Relaxed structures: P63/mmc TaS2(0001) on I41/a NbO2(100)

8 cells of TaS2(0001) on 1 of NbO2(100), with [1-100] along [001]; the film is strained by +4.0% and +3.0% in the plane and −0.5% along its normal. The learned potential PET-MAD placed the film on the substrate, for up to three pairs of terminations. DFT then relaxed up to 6 Å on each side of the interface, with the rest of the substrate held and the rest of the film rigid, and the same atoms of each slab alone.

The interface (64 Nb, 128 O, 32 S and 16 Ta atoms), relaxed in r2SCAN+rVV10:
240
Lattice="5.9858 0 0 0 13.6852 0 0 0 51.2" pbc="T T F"
O 2.233 5.157 6.909
O 5.246 5.159 6.874
O 2.253 11.996 6.91
O 5.226 12.002 6.874
O 0.7 0.311 7.933
O 3.791 7.154 7.935
O 3.783 0.438 8.031
O 0.696 3.177 7.964
Nb 3.761 5 8.033
O 0.705 7.281 8.032
O 3.791 10.02 7.965
Nb 0.722 11.843 8.032
O 3.759 3.042 8.063
Nb 0.733 5.329 8.092
O 0.723 9.885 8.066
Nb 3.751 12.172 8.094
Nb 2.052 1.737 8.371
Nb 2.44 8.581 8.367
Nb 5.388 1.738 8.544
Nb 5.089 8.579 8.549
O 5.229 5.137 9.494
O 2.248 5.172 9.508
O 2.238 12.019 9.508
O 5.244 11.978 9.494
O 2.506 1.6 10.166
O 1.983 8.455 10.164
O 5.174 1.679 10.353
O 5.3 8.516 10.358
O 0.76 3.716 11.54
O 3.723 10.561 11.538
Nb 0.946 1.758 11.582
O 3.784 3.545 11.583
Nb 2.452 5.073 11.554
O 0.725 6.392 11.591
O 3.836 6.625 11.593
Nb 3.54 8.605 11.58
O 0.708 10.391 11.584
Nb 2.036 11.924 11.554
O 3.765 13.233 11.592
O 0.636 13.468 11.593
Nb 3.626 1.474 11.769
Nb 5.11 5.058 11.766
Nb 0.864 8.317 11.767
Nb 5.362 11.897 11.766
O 5.222 1.717 12.995
O 5.253 8.56 12.995
O 2.31 1.705 13.183
O 2.179 8.548 13.183
O 2.179 5.137 13.52
O 2.31 11.98 13.52
O 5.253 5.126 13.708
O 5.222 11.968 13.708
Nb 5.391 1.716 14.914
Nb 5.084 8.559 14.914
O 0.683 0.169 15.057
O 3.756 0.357 15.069
O 3.749 3.09 15.066
O 0.698 3.247 15.061
Nb 3.562 5.001 15.063
Nb 0.902 5.28 15.068
O 3.807 7.011 15.057
O 0.733 7.2 15.069
O 0.74 9.933 15.066
O 3.792 10.089 15.061
Nb 0.927 11.843 15.063
Nb 3.587 12.123 15.068
Nb 2.066 1.711 15.194
Nb 2.424 8.554 15.194
O 5.246 5.128 16.441
O 5.229 11.971 16.441
O 2.194 5.133 16.598
O 2.295 11.976 16.598
O 5.187 1.71 16.947
O 5.288 8.552 16.947
O 2.253 1.714 17.104
O 2.236 8.557 17.104
Nb 5.059 5.131 18.352
Nb 5.416 11.974 18.352
Nb 3.895 1.562 18.478
Nb 0.569 1.842 18.483
O 3.69 3.596 18.485
O 0.756 3.753 18.48
O 0.763 6.486 18.477
O 3.676 6.674 18.489
Nb 0.595 8.405 18.478
Nb 3.92 8.685 18.483
O 0.799 10.439 18.485
O 3.733 10.595 18.48
O 3.726 13.328 18.477
O 0.814 13.516 18.489
Nb 2.398 5.126 18.632
Nb 2.091 11.969 18.632
O 2.26 1.717 19.837
O 2.229 8.56 19.837
O 5.172 1.705 20.025
O 5.303 8.548 20.025
O 5.303 5.137 20.363
O 5.172 11.98 20.363
O 2.229 5.126 20.551
O 2.26 11.968 20.551
Nb 2.091 1.716 21.756
Nb 2.398 8.559 21.756
O 0.814 0.169 21.899
O 3.726 0.357 21.911
O 3.733 3.09 21.908
O 0.799 3.247 21.904
Nb 3.92 5.001 21.906
Nb 0.595 5.28 21.91
O 3.676 7.011 21.899
O 0.763 7.2 21.911
O 0.756 9.933 21.908
O 3.69 10.089 21.904
Nb 0.569 11.843 21.906
Nb 3.895 12.123 21.91
Nb 5.416 1.711 22.036
Nb 5.059 8.554 22.036
O 2.236 5.128 23.284
O 2.253 11.971 23.284
O 5.288 5.133 23.441
O 5.187 11.976 23.441
O 2.295 1.71 23.79
O 2.194 8.552 23.79
O 5.229 1.714 23.947
O 5.246 8.557 23.947
Nb 2.424 5.131 25.195
Nb 2.066 11.974 25.195
Nb 3.587 1.562 25.32
Nb 0.927 1.842 25.325
O 3.792 3.596 25.327
O 0.74 3.753 25.322
O 0.733 6.486 25.32
O 3.807 6.674 25.332
Nb 0.902 8.405 25.32
Nb 3.562 8.685 25.325
O 0.698 10.439 25.327
O 3.749 10.595 25.322
O 3.756 13.328 25.32
O 0.683 13.516 25.332
Nb 5.084 5.126 25.475
Nb 5.391 11.969 25.475
O 5.222 1.717 26.68
O 5.253 8.56 26.68
O 2.31 1.705 26.868
O 2.179 8.548 26.868
O 2.179 5.137 27.206
O 2.31 11.98 27.206
O 5.253 5.126 27.394
O 5.222 11.968 27.394
Nb 5.362 1.716 28.644
Nb 5.13 8.555 28.647
O 0.669 0.173 28.747
Nb 3.566 5.017 28.699
Nb 0.9 5.264 28.733
O 3.82 7.017 28.743
Nb 0.918 11.856 28.72
O 3.758 0.352 28.818
Nb 2.054 1.717 28.834
O 3.742 3.084 28.782
O 0.675 3.254 28.786
O 0.751 7.196 28.793
Nb 2.45 8.574 28.824
O 0.751 9.919 28.792
O 3.848 10.101 28.808
Nb 3.577 12.103 28.765
O 5.203 5.138 30.101
O 5.285 11.987 30.142
O 2.247 5.146 30.289
O 2.207 11.989 30.308
O 2.229 1.717 30.803
O 5.285 1.732 30.774
O 2.296 8.496 30.79
O 5.235 8.506 30.792
Nb 5.084 5.113 31.938
Nb 5.366 11.965 32.002
Nb 3.869 1.517 32.15
Nb 2.385 5.116 32.187
Nb 0.821 8.381 32.232
O 0.697 10.429 32.236
O 3.733 3.641 32.274
O 0.702 3.833 32.33
O 0.7 6.403 32.292
Nb 3.851 8.709 32.282
O 3.699 10.654 32.3
Nb 2.005 11.96 32.253
O 3.692 13.268 32.28
O 0.694 13.499 32.296
Nb 0.843 1.844 32.382
O 3.746 6.577 32.352
O 2.383 1.72 33.369
O 5.237 1.729 33.394
O 2.296 8.518 33.362
O 5.309 8.52 33.404
S 4.004 0.064 35.698
S 4.003 3.489 35.726
S 1.062 5.192 35.739
S 4.008 6.892 35.747
S 4.006 10.299 35.709
S 1.061 12.021 35.652
S 1.011 1.787 35.821
S 1.024 8.596 35.843
Ta 5.956 0.04 37.242
Ta 3.096 12.032 37.226
Ta 3.052 1.762 37.277
Ta 5.953 3.495 37.287
Ta 3.084 5.189 37.288
Ta 5.958 6.884 37.3
Ta 3.054 8.606 37.303
Ta 5.958 10.331 37.257
S 1.061 12.033 38.684
S 4.013 0.049 38.778
S 1.023 1.753 38.768
S 3.999 3.462 38.808
S 1.05 5.182 38.755
S 4.003 6.902 38.824
S 1.023 8.621 38.792
S 4.011 10.332 38.787
S 2.035 0.053 41.751
S 5.028 1.764 41.751
S 2.035 3.474 41.751
S 5.028 5.185 41.751
S 2.035 6.896 41.751
S 5.028 8.607 41.751
S 2.035 10.317 41.751
S 5.028 12.028 41.751
Ta 0.042 0.053 43.259
Ta 3.035 1.764 43.259
Ta 0.042 3.475 43.259
Ta 3.035 5.185 43.259
Ta 0.042 6.896 43.259
Ta 3.035 8.607 43.259
Ta 0.042 10.317 43.259
Ta 3.035 12.028 43.259
S 2.035 0.051 44.783
S 5.028 1.762 44.783
S 2.035 3.472 44.783
S 5.028 5.183 44.783
S 2.035 6.894 44.783
S 5.028 8.604 44.783
S 2.035 10.315 44.783
S 5.028 12.026 44.783

The strained slab of P63/mmc TaS2(0001) alone (32 S and 16 Ta atoms), relaxed in r2SCAN+rVV10:
48
Lattice="5.9858 0 0 0 13.6852 0 0 0 22.4" pbc="T T F"
S 3.746 0.021 6.665
S 0.752 1.732 6.664
S 3.745 3.443 6.664
S 0.752 5.154 6.663
S 3.745 6.864 6.663
S 0.752 8.574 6.663
S 3.745 10.285 6.664
S 0.752 11.996 6.664
Ta 5.734 0.021 8.188
Ta 2.74 1.732 8.188
Ta 5.734 3.443 8.188
Ta 2.74 5.154 8.188
Ta 5.734 6.864 8.188
Ta 2.74 8.574 8.188
Ta 5.734 10.285 8.188
Ta 2.74 11.996 8.188
S 3.746 0.022 9.703
S 0.753 1.733 9.704
S 3.746 3.443 9.704
S 0.753 5.154 9.704
S 3.746 6.864 9.704
S 0.753 8.574 9.704
S 3.746 10.285 9.703
S 0.753 11.996 9.704
S 1.744 0.028 12.701
S 4.737 1.739 12.701
S 1.744 3.45 12.701
S 4.737 5.16 12.701
S 1.744 6.871 12.701
S 4.737 8.582 12.701
S 1.744 10.292 12.701
S 4.737 12.003 12.701
Ta 5.737 0.029 14.209
Ta 2.744 1.739 14.209
Ta 5.737 3.45 14.209
Ta 2.744 5.161 14.209
Ta 5.737 6.871 14.209
Ta 2.744 8.582 14.209
Ta 5.737 10.293 14.209
Ta 2.744 12.003 14.209
S 1.744 0.026 15.733
S 4.737 1.737 15.733
S 1.744 3.448 15.733
S 4.737 5.158 15.733
S 1.744 6.869 15.733
S 4.737 8.58 15.733
S 1.744 10.29 15.733
S 4.737 12.001 15.733

The interface (64 Nb, 128 O, 32 S and 16 Ta atoms), relaxed in r2SCAN+rVV10:
240
Lattice="5.9858 0 0 0 13.6852 0 0 0 51.2" pbc="T T F"
O 2.247 1.688 6.883
O 5.225 1.68 6.858
O 2.239 8.528 6.884
O 5.245 8.522 6.858
O 3.689 6.521 7.928
O 0.797 13.363 7.924
Nb 0.73 1.835 8.016
O 3.688 3.659 7.973
O 0.794 6.401 8.023
Nb 3.754 8.677 8.018
O 0.803 10.501 7.972
O 3.689 13.244 8.026
Nb 3.747 1.511 8.071
O 0.775 3.794 8.068
Nb 0.737 8.352 8.068
O 3.709 10.637 8.065
Nb 5.046 5.095 8.378
Nb 5.429 11.939 8.37
Nb 2.394 5.099 8.547
Nb 2.096 11.942 8.55
O 2.241 1.684 9.486
O 5.243 1.673 9.473
O 2.243 8.525 9.486
O 5.228 8.515 9.472
O 5.508 5.253 10.164
O 4.971 12.094 10.158
O 2.179 5.16 10.362
O 2.309 12 10.364
O 0.789 0.217 11.549
Nb 2.046 1.789 11.523
O 3.749 3.117 11.509
Nb 2.44 8.63 11.521
O 0.732 9.96 11.508
O 3.704 0.452 11.579
O 0.727 3.298 11.576
Nb 3.945 5.079 11.574
O 3.696 7.058 11.552
O 0.78 7.298 11.583
O 3.75 10.142 11.574
Nb 0.543 11.921 11.574
Nb 5.366 1.757 11.744
Nb 5.105 8.603 11.746
Nb 0.636 5.369 11.774
Nb 3.858 12.209 11.769
O 2.236 5.128 13.008
O 2.253 11.971 13.008
O 5.288 5.133 13.165
O 5.187 11.976 13.165
O 2.295 1.71 13.514
O 2.194 8.552 13.514
O 5.229 1.714 13.671
O 5.246 8.557 13.671
Nb 2.424 5.131 14.919
Nb 2.066 11.974 14.919
Nb 3.587 1.562 15.045
Nb 0.927 1.842 15.05
O 0.74 3.753 15.047
O 0.733 6.486 15.044
Nb 0.902 8.405 15.045
Nb 3.562 8.685 15.05
O 3.749 10.595 15.047
O 3.756 13.328 15.044
O 3.792 3.596 15.051
O 3.807 6.674 15.056
O 0.698 10.439 15.051
O 0.683 13.516 15.056
Nb 5.084 5.126 15.199
Nb 5.391 11.969 15.199
O 5.222 1.717 16.404
O 5.253 8.56 16.404
O 2.31 1.705 16.592
O 2.179 8.548 16.592
O 2.179 5.137 16.93
O 2.31 11.98 16.93
O 5.253 5.126 17.118
O 5.222 11.968 17.118
Nb 5.391 1.716 18.323
Nb 5.084 8.559 18.323
O 0.683 0.169 18.466
O 3.756 0.357 18.478
O 3.749 3.09 18.475
O 0.698 3.247 18.471
Nb 3.562 5.001 18.472
Nb 0.902 5.28 18.477
O 3.807 7.011 18.466
O 0.733 7.2 18.478
O 0.74 9.933 18.475
O 3.792 10.089 18.471
Nb 0.927 11.843 18.472
Nb 3.587 12.123 18.477
Nb 2.066 1.711 18.603
Nb 2.424 8.554 18.603
O 5.246 5.128 19.851
O 5.229 11.971 19.851
O 2.194 5.133 20.008
O 2.295 11.976 20.008
O 5.187 1.71 20.357
O 5.288 8.552 20.357
O 2.253 1.714 20.514
O 2.236 8.557 20.514
Nb 5.059 5.131 21.762
Nb 5.416 11.974 21.762
Nb 3.895 1.562 21.887
Nb 0.569 1.842 21.892
O 3.69 3.596 21.894
O 0.756 3.753 21.889
O 0.763 6.486 21.887
O 3.676 6.674 21.898
Nb 0.595 8.405 21.887
Nb 3.92 8.685 21.892
O 0.799 10.439 21.894
O 3.733 10.595 21.889
O 3.726 13.328 21.887
O 0.814 13.516 21.898
Nb 2.398 5.126 22.041
Nb 2.091 11.969 22.041
O 2.26 1.717 23.247
O 2.229 8.56 23.247
O 5.172 1.705 23.435
O 5.303 8.548 23.435
O 5.303 5.137 23.773
O 5.172 11.98 23.773
O 2.229 5.126 23.96
O 2.26 11.968 23.96
Nb 2.091 1.716 25.166
Nb 2.398 8.559 25.166
O 0.814 0.169 25.309
O 3.726 0.357 25.321
O 3.733 3.09 25.318
O 0.799 3.247 25.313
Nb 3.92 5.001 25.315
Nb 0.595 5.28 25.32
O 3.676 7.011 25.309
O 0.763 7.2 25.321
O 0.756 9.933 25.318
O 3.69 10.089 25.313
Nb 0.569 11.843 25.315
Nb 3.895 12.123 25.32
Nb 5.416 1.711 25.446
Nb 5.059 8.554 25.446
O 2.236 5.128 26.694
O 2.253 11.971 26.694
O 5.288 5.133 26.85
O 5.187 11.976 26.85
O 2.295 1.71 27.2
O 2.194 8.552 27.2
O 5.229 1.714 27.356
O 5.246 8.557 27.356
Nb 3.584 1.582 28.711
Nb 0.929 1.829 28.684
Nb 2.363 5.129 28.656
Nb 0.911 8.424 28.735
Nb 3.562 8.673 28.698
Nb 2.125 11.966 28.654
O 3.778 3.586 28.79
O 0.72 3.767 28.784
Nb 5.049 5.125 28.836
O 0.714 6.486 28.799
O 3.783 6.675 28.759
O 0.702 10.428 28.805
O 3.772 10.614 28.79
Nb 5.423 11.971 28.834
O 3.768 13.329 28.783
O 0.713 13.518 28.753
O 5.266 1.705 30.098
O 5.199 8.546 30.127
O 2.246 1.695 30.271
O 2.267 8.534 30.287
O 2.292 5.127 30.78
O 5.229 5.124 30.824
O 2.184 12.012 30.784
O 5.236 12.028 30.821
Nb 5.386 1.73 31.934
Nb 5.101 8.572 31.979
Nb 2.094 1.725 32.158
Nb 0.833 5.328 32.169
Nb 2.461 8.574 32.202
O 3.78 10.093 32.237
Nb 3.633 12.155 32.195
O 3.777 0.436 32.294
O 3.76 3.014 32.323
O 0.744 3.196 32.288
O 3.78 7.051 32.311
O 0.758 7.269 32.291
O 0.77 9.874 32.309
Nb 0.657 11.826 32.343
O 0.733 0.265 32.356
Nb 3.814 4.998 32.38
O 2.231 5.119 33.392
O 5.348 5.127 33.391
O 2.211 12.004 33.402
O 5.141 12.004 33.391
S 3.599 8.551 35.733
S 0.625 0.003 35.793
S 3.606 1.699 35.802
S 0.629 3.394 35.782
S 0.626 6.833 35.758
S 0.618 10.266 35.764
S 3.673 5.108 35.869
S 3.656 11.977 35.885
Ta 5.649 1.7 37.328
Ta 2.576 3.438 37.345
Ta 5.694 5.126 37.343
Ta 2.575 6.806 37.308
Ta 5.656 8.543 37.28
Ta 2.57 10.284 37.319
Ta 5.683 11.969 37.356
Ta 2.573 13.651 37.355
S 3.639 8.543 38.746
S 3.631 1.706 38.805
S 3.65 5.134 38.839
S 0.625 6.862 38.838
S 0.616 10.226 38.843
S 0.613 0.007 38.872
S 0.617 3.4 38.863
S 3.642 11.955 38.855
S 1.658 1.702 41.806
S 4.651 3.413 41.806
S 1.658 5.124 41.806
S 4.651 6.834 41.806
S 1.658 8.545 41.806
S 4.651 10.256 41.806
S 1.658 11.966 41.806
S 4.651 13.677 41.806
Ta 5.651 1.702 43.313
Ta 2.658 3.413 43.313
Ta 5.651 5.124 43.313
Ta 2.658 6.835 43.313
Ta 5.651 8.545 43.313
Ta 2.658 10.256 43.313
Ta 5.651 11.966 43.313
Ta 2.658 13.677 43.313
S 1.658 1.7 44.837
S 4.651 3.411 44.837
S 1.658 5.121 44.837
S 4.651 6.832 44.837
S 1.658 8.543 44.837
S 4.651 10.253 44.837
S 1.658 11.964 44.837
S 4.651 13.675 44.837
